Relaxed surfaces of ErScCl6 (R-3)

Miller indices refer to the conventional cell with roughly a = 6.3 Å, c = 17.5 Å. A slab's termination, or an adsorbate's site, needn't be the most stable one. Unless it was free, the lattice is the bulk crystal's, which may come from another functional.

A (01-12) slab with CO added as an adsorbate (CCl12Er2OSc2), relaxed in r2SCAN+rVV10 with the first 9 atoms held:
18
Lattice="6.3013 0 0 0 6.8791 0 0 0 24.6746" pbc="T T F"
Cl 4.091 3.784 6.198
Cl 1.812 6.195 7.886
Cl 0.934 2.6 7.967
Er 3.163 3.967 8.4
Sc 0.093 0.593 9.096
Cl 4.24 1.758 9.413
Cl 5.156 5.367 9.431
Cl 2.062 4.259 10.962
Cl 1.089 0.841 11.213
Cl 5.163 3.336 12.641
Cl 4.199 6.653 12.692
Sc 3.036 4.514 13.134
Er 6.212 1.152 13.683
Cl 2.137 2.469 14.19
Cl 1.174 5.768 14.242
C 4.017 4.751 15.391
Cl 5.259 1.409 15.895
O 4.413 4.867 16.431

A (01-12) slab with CO added as an adsorbate (CCl12Er2OSc2), relaxed in r2SCAN+rVV10 with the first 9 atoms held:
18
Lattice="6.3013 0 0 0 6.8791 0 0 0 24.6746" pbc="T T F"
Cl 4.091 3.784 6.198
Cl 1.812 6.195 7.886
Cl 0.934 2.6 7.967
Er 3.163 3.967 8.4
Sc 0.093 0.593 9.096
Cl 4.24 1.758 9.413
Cl 5.156 5.367 9.431
Cl 2.062 4.259 10.962
Cl 1.089 0.841 11.213
Cl 5.152 3.323 12.64
Cl 4.198 6.642 12.678
Sc 3.029 4.51 13.122
Er 6.202 1.139 13.684
Cl 2.131 2.472 14.173
Cl 1.185 5.764 14.222
O 4.049 4.746 15.325
Cl 5.281 1.353 15.914
C 4.603 4.78 16.315
